Relaxed crystal structures

Ru2TaIn (P4/mmm), relaxed in r2SCAN:
{"group": "P4/mmm", "cell": {"a": 3.184, "c": 6.347}, "sites": [["Ru", "2g", 0, 0, 0.2332], ["Ta", "1c", 0.5, 0.5, 0], ["In", "1d", 0.5, 0.5, 0.5]]}

NbRu2Zn (P4/mmm), relaxed in r2SCAN:
{"group": "P4/mmm", "cell": {"a": 3.135, "c": 5.92}, "sites": [["Nb", "1a", 0, 0, 0], ["Ru", "2h", 0.5, 0.5, 0.2566], ["Zn", "1b", 0, 0, 0.5]]}

Ru2TiGe (Fm-3m), relaxed in r2SCAN:
{"group": "Fm-3m", "cell": {"a": 6.039}, "sites": [["Ru", "8c", 0.25, 0.25, 0.25], ["Ti", "4a", 0, 0, 0], ["Ge", "4b", 0.5, 0.5, 0.5]]}

SmNbRu2 (P4/mmm), relaxed in r2SCAN:
{"group": "P4/mmm", "cell": {"a": 3.211, "c": 7.028}, "sites": [["Sm", "1a", 0, 0, 0], ["Nb", "1b", 0, 0, 0.5], ["Ru", "2h", 0.5, 0.5, 0.29]]}

TbNbRu2 (P4/mmm), relaxed in r2SCAN:
{"group": "P4/mmm", "cell": {"a": 3.221, "c": 6.796}, "sites": [["Tb", "1a", 0, 0, 0], ["Nb", "1b", 0, 0, 0.5], ["Ru", "2h", 0.5, 0.5, 0.2813]]}

HfTiRu2 (P4/mmm), relaxed in r2SCAN:
{"group": "P4/mmm", "cell": {"a": 3.151, "c": 6.305}, "sites": [["Hf", "1a", 0, 0, 0], ["Ti", "1b", 0, 0, 0.5], ["Ru", "2h", 0.5, 0.5, 0.2612]]}

ScHfRu2 (Fm-3m), relaxed in r2SCAN:
{"group": "Fm-3m", "cell": {"a": 6.415}, "sites": [["Sc", "4a", 0, 0, 0], ["Hf", "4b", 0.5, 0.5, 0.5], ["Ru", "8c", 0.25, 0.25, 0.25]]}

LuZrRu2 (Fm-3m), relaxed in r2SCAN:
{"group": "Fm-3m", "cell": {"a": 6.561}, "sites": [["Lu", "4a", 0, 0, 0], ["Zr", "4b", 0.5, 0.5, 0.5], ["Ru", "8c", 0.25, 0.25, 0.25]]}

Ru2NbSi (Fm-3m), relaxed in r2SCAN:
{"group": "Fm-3m", "cell": {"a": 6.104}, "sites": [["Ru", "8c", 0.25, 0.25, 0.25], ["Nb", "4a", 0, 0, 0], ["Si", "4b", 0.5, 0.5, 0.5]]}
